Relaxed structures: Pm-3m TbMg(100) on Cmcm ZrSi(010)

5 cells of TbMg(100) on 5 of ZrSi(010), with [01-2] along [10-2]; the film is strained by −0.7% and −1.0% in the plane and +1.1% along its normal. The learned potential PET-MAD placed the film on the substrate, for up to three pairs of terminations. DFT then relaxed up to 6 Å on each side of the interface, with the rest of the substrate held and the rest of the film rigid, and the same atoms of each slab alone.

The interface (20 Mg, 30 Si, 20 Tb and 30 Zr atoms), relaxed in r2SCAN+rVV10:
100
Lattice="-7.5011 3.7628 0 -3.7506 -7.5257 0 0 0 43.2" pbc="T T F"
Si -10.316 -3.765 7.068
Si -6.565 -3.765 7.068
Si -2.815 -3.765 7.068
Si -6.565 -0.002 7.068
Si -2.815 -0.002 7.068
Zr -4.69 -5.646 7.581
Zr -8.441 -1.883 7.581
Zr -4.69 -1.883 7.581
Zr -0.939 -1.883 7.581
Zr -4.69 1.879 7.581
Zr -10.314 -3.763 9.766
Zr -6.564 -3.763 9.766
Zr -2.813 -3.763 9.766
Zr -6.564 -0.001 9.766
Zr -2.813 -0.001 9.766
Si -4.689 -5.643 10.367
Si -8.44 -1.88 10.367
Si -4.689 -1.88 10.367
Si -0.938 -1.88 10.367
Si -4.689 1.882 10.367
Si -6.564 -5.644 11.928
Si -2.813 -5.644 11.928
Si -6.564 -1.881 11.928
Si -2.813 -1.881 11.928
Si -6.564 1.881 11.928
Zr -8.439 -3.763 12.6
Zr -4.688 -3.763 12.6
Zr -8.439 0 12.6
Zr -4.688 0 12.6
Zr -0.938 0 12.6
Zr -6.564 -5.644 14.678
Zr -2.813 -5.644 14.678
Zr -6.564 -1.881 14.678
Zr -2.813 -1.881 14.678
Zr -6.564 1.881 14.678
Si -8.439 -3.763 15.35
Si -4.688 -3.763 15.35
Si -8.439 0 15.35
Si -4.688 0 15.35
Si -0.938 0 15.35
Si -6.564 0.001 16.804
Si -10.319 -3.75 16.935
Si -6.561 -3.773 16.933
Si -2.821 -3.768 16.939
Si -2.806 0.006 16.937
Zr -8.443 -1.883 17.541
Zr -4.691 -1.882 17.542
Zr -0.938 -1.879 17.543
Zr -4.686 1.884 17.538
Zr -4.69 -5.643 17.66
Zr -6.566 0 19.398
Zr -10.318 -3.757 19.706
Zr -6.567 -3.763 19.7
Zr -2.81 -3.757 19.722
Zr -2.821 -0.001 19.714
Si -8.37 -1.831 20.283
Si -4.752 -1.81 20.284
Si -8.379 1.816 20.287
Si -4.766 1.833 20.275
Si -4.697 -5.639 20.835
Tb -6.583 0.024 22.246
Tb -7.185 -5.223 22.718
Tb -4.3 -3.129 22.737
Tb -9.733 -2.27 22.72
Tb -1.371 -0.617 22.73
Mg -6.951 -2.513 24.573
Mg -4.068 -0.34 24.566
Mg -9.101 0.369 24.564
Mg -6.224 2.548 24.57
Mg -4.712 -5.636 24.739
Tb -7.333 -5.214 26.458
Tb -4.294 -2.996 26.452
Tb -9.592 -2.28 26.46
Tb -1.379 -0.74 26.456
Tb -6.587 0.015 26.51
Mg -4.712 -5.629 28.342
Mg -1.712 -3.372 28.342
Mg -6.962 -2.619 28.342
Mg -3.962 -0.361 28.342
Mg -6.212 2.649 28.342
Tb -7.337 -5.253 30.258
Tb -4.337 -2.995 30.258
Tb -9.588 -2.243 30.258
Tb -1.336 -0.738 30.258
Tb -6.587 0.015 30.258
Mg -4.709 -5.63 32.16
Mg -1.709 -3.372 32.16
Mg -6.96 -2.619 32.16
Mg -3.959 -0.362 32.16
Mg -6.21 2.649 32.16
Tb -7.336 -5.255 34.096
Tb -4.336 -2.998 34.096
Tb -9.586 -2.245 34.096
Tb -1.335 -0.74 34.096
Tb -6.586 0.013 34.096
Mg -4.708 -5.631 36.072
Mg -1.708 -3.374 36.072
Mg -6.959 -2.621 36.072
Mg -3.958 -0.364 36.072
Mg -6.209 2.647 36.072

The strained slab of Pm-3m TbMg(100) alone (20 Mg and 20 Tb atoms), relaxed in r2SCAN+rVV10:
40
Lattice="-7.5011 3.7628 0 -3.7506 -7.5257 0 0 0 26.88" pbc="T T F"
Tb -7.352 -5.242 6.883
Tb -4.351 -2.984 6.883
Tb -9.602 -2.232 6.883
Tb -1.351 -0.727 6.883
Tb -6.602 0.026 6.883
Mg -4.727 -5.618 8.676
Mg -1.726 -3.361 8.676
Mg -6.977 -2.608 8.676
Mg -3.977 -0.351 8.676
Mg -6.227 2.66 8.676
Tb -7.352 -5.242 10.526
Tb -4.352 -2.984 10.526
Tb -9.602 -2.232 10.526
Tb -1.351 -0.727 10.526
Tb -6.602 0.026 10.526
Mg -4.727 -5.619 12.429
Mg -1.727 -3.361 12.429
Mg -6.977 -2.608 12.429
Mg -3.977 -0.351 12.429
Mg -6.227 2.66 12.429
Tb -7.352 -5.242 14.345
Tb -4.352 -2.985 14.345
Tb -9.603 -2.232 14.345
Tb -1.351 -0.727 14.345
Tb -6.602 0.026 14.345
Mg -4.724 -5.619 16.247
Mg -1.724 -3.361 16.247
Mg -6.975 -2.608 16.247
Mg -3.974 -0.351 16.247
Mg -6.225 2.66 16.247
Tb -7.351 -5.244 18.183
Tb -4.351 -2.987 18.183
Tb -9.602 -2.234 18.183
Tb -1.35 -0.729 18.183
Tb -6.601 0.024 18.183
Mg -4.723 -5.621 20.159
Mg -1.723 -3.363 20.159
Mg -6.974 -2.61 20.159
Mg -3.973 -0.353 20.159
Mg -6.224 2.658 20.159

The interface (20 Mg, 30 Si, 20 Tb and 30 Zr atoms), relaxed in r2SCAN+rVV10:
100
Lattice="-7.5011 3.7628 0 -3.7506 -7.5257 0 0 0 43.2" pbc="T T F"
Si -10.316 -3.765 7.474
Si -6.565 -3.765 7.474
Si -2.815 -3.765 7.474
Si -6.565 -0.002 7.474
Si -2.815 -0.002 7.474
Zr -4.69 -5.646 7.987
Zr -8.441 -1.883 7.987
Zr -4.69 -1.883 7.987
Zr -0.939 -1.883 7.987
Zr -4.69 1.879 7.987
Zr -10.314 -3.763 10.172
Zr -6.564 -3.763 10.172
Zr -2.813 -3.763 10.172
Zr -6.564 -0.001 10.172
Zr -2.813 -0.001 10.172
Si -4.689 -5.643 10.773
Si -8.44 -1.88 10.773
Si -4.689 -1.88 10.773
Si -0.938 -1.88 10.773
Si -4.689 1.882 10.773
Si -6.564 -5.644 12.334
Si -2.813 -5.644 12.334
Si -6.564 -1.881 12.334
Si -2.813 -1.881 12.334
Si -6.564 1.881 12.334
Zr -8.439 -3.763 13.006
Zr -4.688 -3.763 13.006
Zr -8.439 0 13.006
Zr -4.688 0 13.006
Zr -0.938 0 13.006
Zr -6.564 -5.644 15.084
Zr -2.813 -5.644 15.084
Zr -6.564 -1.881 15.084
Zr -2.813 -1.881 15.084
Zr -6.564 1.881 15.084
Si -8.439 -3.763 15.756
Si -4.688 -3.763 15.756
Si -8.439 0 15.756
Si -4.688 0 15.756
Si -0.938 0 15.756
Si -10.313 -3.764 17.327
Si -6.565 -3.762 17.32
Si -2.816 -3.758 17.334
Si -6.566 0.003 17.299
Si -2.809 0.004 17.307
Zr -4.689 -1.875 17.947
Zr -4.685 -5.638 17.989
Zr -8.446 -1.882 17.951
Zr -8.437 1.881 17.956
Zr -4.684 1.878 17.968
Zr -6.592 -0.006 20.006
Zr -2.783 0.011 20.029
Zr -10.31 -3.751 20.076
Zr -6.581 -3.761 20.054
Zr -2.837 -3.734 20.087
Si -8.449 -1.903 20.709
Si -4.717 -1.788 20.683
Si -8.379 1.909 20.709
Si -4.739 -5.611 20.778
Si -4.691 1.74 20.755
Mg -8.337 -4.049 22.51
Mg -2.739 -1.624 22.502
Mg -8.257 -0.045 22.519
Mg -2.935 -5.633 22.7
Mg -5.13 -3.286 22.777
Tb -6.062 -5.997 23.448
Tb -5.143 -0.067 23.358
Tb -7.375 2.64 23.615
Tb -7.874 -2.261 24.689
Tb -2.663 -3.39 24.918
Mg -3.424 -6.196 25.905
Mg -4.675 2.305 25.897
Mg -2.394 -0.49 26.018
Mg -7.284 0.382 26.125
Mg -5.343 -2.843 26.186
Tb -5.735 -5.488 28.11
Tb -2.734 -3.23 28.11
Tb -7.985 -2.477 28.11
Tb -4.985 -0.22 28.11
Tb -7.235 2.791 28.11
Mg -3.109 -5.864 30.025
Mg -8.36 -5.111 30.025
Mg -5.36 -2.854 30.025
Mg -2.359 -0.596 30.025
Mg -7.61 0.157 30.025
Tb -5.736 -5.487 31.945
Tb -2.735 -3.229 31.945
Tb -7.986 -2.477 31.945
Tb -4.986 -0.219 31.945
Tb -7.236 2.791 31.945
Mg -3.107 -5.863 33.868
Mg -8.358 -5.11 33.868
Mg -5.357 -2.852 33.868
Mg -2.357 -0.595 33.868
Mg -7.608 0.158 33.868
Tb -5.733 -5.489 35.732
Tb -2.732 -3.231 35.732
Tb -7.983 -2.479 35.732
Tb -4.982 -0.221 35.732
Tb -7.233 2.789 35.732

The strained slab of Pm-3m TbMg(100) alone (20 Mg and 20 Tb atoms), relaxed in r2SCAN+rVV10:
40
Lattice="-7.5011 3.7628 0 -3.7506 -7.5257 0 0 0 26.88" pbc="T T F"
Mg -3.125 -5.857 6.711
Mg -8.395 -5.105 6.71
Mg -5.388 -2.856 6.709
Mg -2.385 -0.6 6.7
Mg -7.633 0.153 6.711
Tb -5.761 -5.488 8.741
Tb -2.761 -3.229 8.743
Tb -8.009 -2.477 8.745
Tb -5.009 -0.219 8.742
Tb -7.262 2.793 8.743
Mg -3.135 -5.863 10.655
Mg -8.386 -5.111 10.655
Mg -5.385 -2.853 10.655
Mg -2.386 -0.595 10.655
Mg -7.636 0.158 10.655
Tb -5.761 -5.487 12.539
Tb -2.761 -3.229 12.539
Tb -8.012 -2.477 12.539
Tb -5.011 -0.219 12.539
Tb -7.262 2.792 12.539
Mg -3.136 -5.863 14.454
Mg -8.387 -5.111 14.454
Mg -5.386 -2.853 14.454
Mg -2.386 -0.595 14.454
Mg -7.637 0.157 14.454
Tb -5.762 -5.486 16.375
Tb -2.762 -3.229 16.375
Tb -8.013 -2.476 16.375
Tb -5.012 -0.218 16.375
Tb -7.263 2.792 16.375
Mg -3.134 -5.862 18.297
Mg -8.385 -5.109 18.297
Mg -5.384 -2.852 18.297
Mg -2.384 -0.594 18.297
Mg -7.635 0.159 18.297
Tb -5.759 -5.488 20.161
Tb -2.759 -3.23 20.161
Tb -8.01 -2.478 20.161
Tb -5.009 -0.22 20.161
Tb -7.26 2.79 20.161
